Relaxed surfaces of AcN3Zr2 (P63mc)

Miller indices refer to the conventional cell with roughly a = 3.3 Å, c = 17.9 Å. A slab's termination, or an adsorbate's site, needn't be the most stable one. Unless it was free, the lattice is the bulk crystal's, which may come from another functional.

A (10-11) slab (8 Ac, 24 N and 16 Zr atoms), relaxed in r2SCAN with the first 19 atoms held:
48
Lattice="3.3457 0 0 1.6728 17.908 0 0 0 28.6667" pbc="T T F"
Zr 1.673 2.238 12.229
Zr 1.673 13.933 12.189
Zr 3.346 11.114 12.705
N 3.346 0.911 12.99
Ac 1.673 7.885 13.155
Zr 3.346 4.745 13.619
Ac 3.346 16.761 13.631
N 1.673 12.181 13.859
N 1.673 3.149 14.335
N 1.673 14.84 14.295
N 3.346 9.631 14.42
N 1.673 5.808 14.772
Zr 3.346 13.465 15.048
Zr 3.346 1.769 15.088
Zr 1.673 10.645 15.565
N 1.673 0.443 15.849
Ac 3.346 7.416 16.014
Zr 1.673 4.276 16.478
Ac 1.673 16.292 16.49
Zr 3.346 5.406 8.176
N 1.673 3.954 8.681
N 1.673 6.677 8.89
N 3.346 10.741 9.049
Zr 3.346 2.734 9.577
Ac 3.346 8.443 9.793
Zr 1.673 11.532 9.952
N 1.673 1.301 10.158
Ac 1.673 17.164 10.388
Zr 1.673 5.219 10.799
N 3.346 12.699 11.226
N 3.346 3.608 11.502
N 1.673 10.059 11.515
N 3.346 15.528 11.456
N 3.346 6.383 11.838
N 3.346 11.723 16.71
N 3.346 2.626 17.087
N 1.673 9.163 17.241
N 3.346 14.472 17.263
N 3.346 5.397 17.662
Zr 1.673 1.211 17.8
Zr 1.673 13.042 17.876
Zr 3.346 10.21 18.283
N 1.673 17.863 18.58
Ac 1.673 6.49 19.135
N 1.673 11.22 19.462
Ac 3.346 15.861 19.626
N 1.673 13.9 20.122
Zr 3.346 12.483 20.402

A (0001) slab (4 Ac, 12 N and 8 Zr atoms), relaxed in r2SCAN with the first 14 atoms held:
24
Lattice="3.3457 0 0 0 5.7949 0 0 0 33.472" pbc="T T F"
N 1.673 0.966 12.253
N 0 3.863 12.253
Zr 0 0 13.713
Zr 1.673 2.897 13.713
N 1.673 0.966 14.948
N 0 3.863 14.948
Ac 0 1.932 16.736
Ac 1.673 4.829 16.736
N 0 0 18.664
N 1.673 2.897 18.664
Zr 1.673 0.966 19.85
Zr 0 3.863 19.85
N 0 1.932 21.089
N 1.673 4.829 21.089
Ac 1.673 1.196 8.211
N 0 0.103 9.757
N 1.673 2.84 9.922
Zr 1.673 4.801 10.91
Zr 0 1.971 11.121
Zr 1.673 2.877 22.502
Zr 0 0.12 22.589
N 0 2.105 23.717
N 1.673 4.783 23.855
Ac 0 3.817 25.336

A (20-23) slab (16 Ac, 48 N and 32 Zr atoms), relaxed in r2SCAN with the first 45 atoms held:
96
Lattice="3.3457 0 0 1.6728 36.3972 0 0 0 29.389" pbc="T T F"
Ac 1.673 7.375 12.129
N 3.346 27.56 12.12
Zr 3.346 19.67 12.169
N 1.673 23.722 12.171
Zr 3.346 4.208 12.345
N 1.673 32.763 12.405
N 1.673 18.288 12.824
N 1.673 2.56 12.934
Zr 3.346 31.333 13.048
N 1.673 11.602 13.169
Ac 3.346 16.186 13.301
Zr 1.673 28.481 13.342
N 3.346 9.016 13.527
Ac 3.346 25.227 13.536
Zr 3.346 1.126 13.576
N 1.673 5.177 13.578
N 1.673 14.219 13.812
Zr 1.673 22.061 13.752
N 3.346 36.141 14.231
N 3.346 20.413 14.341
Zr 3.346 12.788 14.455
N 3.346 29.454 14.575
Zr 1.673 9.937 14.748
Ac 1.673 34.038 14.708
Ac 3.346 6.683 14.943
N 1.673 26.868 14.934
Zr 1.673 18.979 14.983
N 3.346 23.03 14.985
Zr 1.673 3.516 15.158
N 3.346 32.071 15.219
N 3.346 17.596 15.637
N 3.346 1.868 15.748
Zr 1.673 30.641 15.862
N 3.346 10.91 15.982
Ac 1.673 15.494 16.115
Zr 3.346 27.79 16.155
N 1.673 8.324 16.341
Ac 1.673 24.535 16.349
Zr 1.673 0.434 16.39
N 3.346 4.485 16.391
N 3.346 13.527 16.626
Zr 3.346 21.369 16.565
N 1.673 35.449 17.044
N 1.673 19.721 17.154
Zr 1.673 12.096 17.269
N 3.346 10.569 8.263
Zr 1.673 23.148 8.391
N 3.346 21.659 8.763
Ac 3.346 8.294 8.877
N 3.346 24.35 9.216
Zr 1.673 11.274 9.263
Zr 1.673 20.369 9.553
N 1.673 28.344 9.667
Zr 1.673 4.78 9.803
N 3.346 18.901 10.022
Ac 1.673 16.866 10.111
N 3.346 3.227 10.158
Ac 1.673 26.031 10.258
N 3.346 12.327 10.6
Zr 3.346 29.094 10.634
N 3.346 5.925 10.695
N 1.673 9.645 10.66
Zr 1.673 1.868 10.941
N 3.346 15.12 11.035
Zr 3.346 22.72 10.993
N 3.346 0.437 11.368
N 1.673 21.065 11.544
Zr 1.673 13.557 11.637
Ac 3.346 34.729 11.677
Zr 3.346 10.635 11.993
N 1.673 30.098 11.968
Zr 3.346 9.314 17.426
N 1.673 28.759 17.387
Ac 3.346 33.267 17.54
Zr 3.346 18.222 17.66
N 3.346 26.158 17.704
N 1.674 22.427 17.837
Zr 3.346 2.812 18.018
Ac 1.673 5.894 18.089
N 1.673 31.439 18.184
N 1.673 16.888 18.333
N 1.673 1.001 18.478
N 1.673 10.191 18.722
Zr 3.346 29.956 18.659
N 1.673 3.723 18.834
Zr 1.673 27.114 18.831
Zr 1.673 35.99 19.044
Ac 3.346 14.814 19.169
Ac 3.346 23.386 19.391
N 1.673 12.816 19.554
Zr 3.346 11.382 19.749
N 3.346 34.64 19.741
N 3.346 28.017 20.091
Ac 1.673 32.621 20.659
N 3.346 30.63 20.978
Zr 1.673 29.191 21.135

A (10-13) slab (8 Ac, 24 N and 16 Zr atoms), relaxed in r2SCAN with the first 23 atoms held:
48
Lattice="3.3457 0 0 1.6728 19.6941 0 0 0 27.1769" pbc="T T F"
N 3.346 10.934 11.477
Zr 3.346 2.61 11.688
N 1.673 0.874 11.91
Ac 1.673 5.749 12.156
Zr 1.673 19.029 12.23
Ac 1.673 15.383 12.589
N 3.346 17.539 12.573
Zr 3.346 8.969 12.663
N 3.346 13.352 12.667
Zr 1.673 11.817 12.988
N 1.673 3.292 13.1
N 3.346 7.052 13.873
N 1.673 9.655 14.077
Zr 1.673 1.331 14.288
N 1.673 19.289 14.51
Ac 3.346 4.47 14.756
Zr 3.346 17.751 14.83
Ac 3.346 14.104 15.189
N 1.673 16.26 15.173
Zr 1.673 7.69 15.263
N 1.673 12.073 15.267
Zr 3.346 10.538 15.588
N 3.346 2.013 15.7
N 1.673 5.37 8.068
Ac 3.346 6.892 8.787
N 3.345 9.376 8.94
Zr 1.673 3.789 9.223
N 3.346 2.081 9.362
Zr 1.673 0.653 9.807
Ac 3.346 16.77 9.841
Zr 1.673 9.933 9.995
N 1.673 18.817 9.952
N 1.673 14.332 10.131
N 3.346 4.6 10.506
Zr 3.346 13.12 10.537
N 1.673 8.229 11.332
N 1.673 5.771 16.376
N 3.346 8.387 16.648
Zr 1.673 19.602 16.717
N 3.346 18.064 17.045
Zr 1.673 16.401 17.269
Ac 1.673 2.766 17.569
N 3.346 15.002 17.658
Zr 3.346 6.561 17.828
Zr 1.673 9.266 18.006
N 3.346 10.768 18.046
Ac 1.673 12.738 17.982
N 1.673 7.392 18.84

A (10-12) slab (8 Ac, 24 N and 16 Zr atoms), relaxed in r2SCAN with the first 22 atoms held:
48
Lattice="3.3457 0 0 0 18.5979 0 0 0 28.0233" pbc="T T F"
Zr 0 3.666 11.864
Ac 1.673 6.84 11.888
Zr 0 10.1 11.94
Zr 1.673 12.965 11.864
N 1.673 1.978 12.327
Zr 0 0.5 12.858
N 1.673 4.539 13.166
N 1.673 10.976 13.244
N 0 8.371 13.406
N 1.673 17.67 13.406
Ac 0 15.537 13.724
N 1.673 13.537 14.084
Zr 1.673 2.763 14.617
Ac 0 5.937 14.641
Zr 0 12.062 14.617
Zr 1.673 9.197 14.694
N 0 1.076 15.08
Zr 1.673 18.195 15.611
N 0 3.637 15.92
N 0 10.074 15.998
N 1.673 7.468 16.16
N 0 16.767 16.16
N 0 10.272 8.224
Ac 0 7.956 8.691
Zr 1.673 10.905 9.273
Zr 1.673 4.43 9.37
N 0 2.856 9.605
Zr 1.673 1.454 10.286
N 0 5.502 10.352
N 1.673 9.191 10.568
N 0 18.575 10.601
N 0 11.835 10.683
Ac 1.673 16.494 10.742
N 0 14.56 11.408
Ac 1.673 14.558 16.491
N 0 12.69 17
Zr 0 8.376 17.315
Zr 0 1.847 17.413
Zr 1.673 11.186 17.365
N 1.673 0.005 17.739
Ac 1.673 4.913 17.722
Zr 0 17.161 18.194
N 1.673 2.692 18.298
N 1.673 9.15 18.665
N 1.673 15.76 18.793
Ac 0 13.694 19.561
N 1.673 11.689 19.727
Zr 0 10.238 19.786

A (10-10) slab (8 Ac, 24 N and 16 Zr atoms), relaxed in r2SCAN with the first 24 atoms held:
48
Lattice="3.3457 0 0 0 17.672 0 0 0 30.2872" pbc="T T F"
Zr 1.673 3.06 12.729
Ac 1.673 8.782 12.729
N 1.673 13.135 12.729
N 1.673 15.83 12.729
N 0 1.874 13.695
Zr 0 5.759 13.695
N 0 10.71 13.695
Zr 0 14.595 13.695
N 1.673 4.299 14.661
N 1.673 6.994 14.661
Zr 1.673 11.896 14.661
Ac 1.673 17.618 14.661
Zr 0 3.06 15.626
Ac 0 8.782 15.626
N 0 13.135 15.626
N 0 15.83 15.626
N 1.673 1.874 16.592
Zr 1.673 5.759 16.592
N 1.673 10.71 16.592
Zr 1.673 14.595 16.592
N 0 4.299 17.558
N 0 6.994 17.558
Zr 0 11.896 17.558
Ac 0 17.618 17.558
Zr 0 5.716 8.246
N 1.673 7.07 8.77
N 1.673 4.316 8.957
Ac 0 8.933 9.551
Zr 0 3.189 10.018
N 1.673 1.895 10.775
Zr 1.673 5.845 10.835
N 1.673 10.666 10.897
Ac 0 17.557 11.552
N 0 7.138 11.665
N 0 4.337 11.787
Zr 0 11.808 11.895
Zr 1.673 2.972 18.392
N 1.673 13.173 18.5
N 1.673 15.974 18.622
Ac 1.673 8.721 18.735
N 0 1.83 19.39
N 0 10.731 19.512
Zr 0 14.681 19.452
Zr 1.673 12.025 20.269
Ac 1.673 0.097 20.736
N 0 13.152 21.331
N 0 15.906 21.517
Zr 1.673 14.552 22.041

A (20-21) slab (16 Ac, 48 N and 32 Zr atoms), relaxed in r2SCAN with the first 57 atoms held:
96
Lattice="3.3457 0 0 1.6728 35.4626 0 0 0 30.9607" pbc="T T F"
N 3.346 33.232 12.092
Zr 1.673 23.115 12.232
Zr 3.346 11.54 12.252
Zr 1.673 2.655 12.492
N 1.673 28.05 12.636
Ac 3.346 17.243 12.719
Ac 1.673 8.358 12.96
Zr 1.673 31.922 12.954
N 3.346 21.582 13.075
N 1.673 12.697 13.316
N 3.346 24.268 13.295
N 3.346 1.394 13.358
N 1.673 15.383 13.536
Zr 3.346 5.266 13.675
Zr 3.346 29.153 13.696
Zr 1.673 20.268 13.936
N 3.346 10.2 14.08
Ac 3.346 34.856 14.163
Zr 3.346 14.072 14.397
Ac 1.673 25.971 14.404
N 1.673 3.732 14.519
N 1.673 6.418 14.739
N 3.346 19.007 14.802
N 1.673 30.309 14.759
N 1.673 32.996 14.98
Zr 1.673 11.304 15.14
Zr 3.346 22.879 15.119
Zr 3.346 2.418 15.38
N 3.346 27.813 15.524
Ac 1.673 17.007 15.607
Ac 3.346 8.121 15.848
Zr 3.346 31.685 15.841
N 1.673 21.345 15.963
N 1.673 1.157 16.246
N 3.346 12.46 16.203
N 1.673 24.031 16.183
N 3.346 15.146 16.424
Zr 1.673 5.029 16.563
Zr 1.673 28.916 16.583
Zr 3.346 20.031 16.824
N 1.673 9.964 16.968
Ac 1.673 34.62 17.051
Zr 1.673 13.836 17.285
Ac 3.346 25.734 17.292
N 3.346 3.496 17.407
N 3.346 6.182 17.627
N 3.346 30.073 17.647
N 1.673 18.77 17.69
N 3.346 32.759 17.867
Zr 3.346 11.067 18.027
Zr 1.673 22.642 18.007
Zr 1.673 2.181 18.268
N 1.673 27.577 18.412
Ac 3.346 16.77 18.495
Ac 1.673 7.885 18.735
Zr 1.673 31.448 18.729
N 3.346 21.108 18.85
Zr 3.346 5.67 8.239
N 1.673 4.216 8.831
N 1.673 6.975 8.869
Zr 3.346 23.111 9.616
Zr 3.346 3.005 9.799
Ac 3.345 8.769 9.8
N 3.346 28.44 10.091
N 1.673 21.694 10.236
N 1.673 24.421 10.228
N 1.673 1.654 10.444
Zr 1.673 5.587 10.828
Zr 1.673 29.326 10.925
Ac 3.346 26.245 11.044
Ac 1.672 35.064 11.068
N 1.673 10.478 11.223
Zr 3.346 20.536 11.244
N 3.346 4.005 11.657
N 3.346 6.806 11.764
N 1.673 19.22 11.944
N 3.346 30.536 12.091
N 3.346 0.966 19.088
N 1.673 12.27 19.07
N 3.346 23.889 19.095
Zr 3.346 28.692 19.345
N 1.673 15.051 19.429
Zr 1.673 19.717 19.576
N 3.346 9.772 19.851
Zr 3.346 13.689 20.146
Ac 3.346 34.433 20.183
N 3.346 18.497 20.472
Ac 1.673 25.085 20.476
N 1.673 29.794 20.453
Zr 1.673 10.968 20.732
N 1.673 32.517 20.877
Zr 3.346 31.137 21.285
Ac 1.673 16.654 21.678
N 3.346 12.005 21.886
N 3.346 14.736 22.307
Zr 1.673 13.342 22.713

A (11-22) slab (14 Ac, 42 N and 28 Zr atoms), relaxed in r2SCAN with the first 32 atoms held:
84
Lattice="5.7949 0 0 0 17.9859 0 0 0 26.9469" pbc="T T F"
Zr 3.863 2.384 11.408
Zr 4.829 11.377 11.408
N 1.932 3.602 11.638
N 0.966 12.595 11.638
Zr 0 5.036 11.91
Zr 2.897 14.029 11.91
N 1.932 6.25 12.14
N 0.966 15.243 12.14
Ac 3.863 8.006 12.472
Ac 4.829 16.999 12.472
N 2.897 0.907 12.831
N 0 9.9 12.831
Zr 0.966 2.073 13.052
Zr 1.932 11.066 13.052
N 4.829 3.29 13.282
N 3.863 12.283 13.282
Zr 2.897 4.724 13.554
Zr 0 13.717 13.554
N 4.829 5.939 13.783
N 3.863 14.932 13.783
Ac 0.966 7.695 14.116
Ac 1.932 16.688 14.116
N 0 0.596 14.475
N 2.897 9.589 14.475
Zr 3.863 1.762 14.695
Zr 4.829 10.755 14.695
N 1.932 2.979 14.926
N 0.966 11.972 14.926
Zr 0 4.413 15.197
Zr 2.897 13.406 15.197
N 1.932 5.627 15.427
N 0.966 14.62 15.427
N 5.505 1.78 8.069
N 3.187 10.773 8.069
Zr 3.798 2.943 8.384
Ac 3.778 8.467 8.386
Zr 4.894 11.936 8.384
Ac 4.914 17.46 8.386
N 1.952 4.13 8.666
N 0.945 13.123 8.666
Zr 0.412 5.62 8.791
Zr 2.485 14.613 8.791
N 1.904 6.988 9.006
N 0.994 15.981 9.006
N 2.919 1.512 9.537
N 5.773 10.505 9.537
Zr 0.873 2.56 9.636
Zr 2.025 11.553 9.636
N 4.811 3.883 9.96
N 3.882 12.876 9.96
Zr 2.903 5.349 10.326
N 4.82 6.651 10.286
Zr 5.789 14.342 10.326
N 3.872 15.644 10.286
Ac 0.921 8.431 10.701
Ac 1.976 17.424 10.701
N 5.779 1.164 11.198
N 2.913 10.157 11.198
Ac 3.888 7.311 16.003
Ac 4.804 16.304 16.003
N 2.927 0.258 16.231
N 5.765 9.251 16.231
Zr 0.994 1.431 16.327
Zr 1.904 10.424 16.327
N 4.873 2.722 16.538
N 3.819 11.715 16.538
Zr 2.914 4.146 16.735
Zr 5.779 13.139 16.735
N 4.845 5.412 17.511
N 3.847 14.405 17.511
N 5.705 0.023 17.608
N 2.987 9.016 17.608
Zr 3.952 1.316 17.787
Zr 4.74 10.309 17.787
N 2.043 2.452 17.922
N 0.854 11.445 17.922
Ac 1.072 7.472 18.191
Ac 1.825 16.465 18.191
Zr 0.438 3.846 18.262
Zr 2.459 12.839 18.262
N 1.948 5.261 18.571
N 0.949 14.254 18.571
Ac 3.809 5.377 19.895
Ac 4.883 14.37 19.895
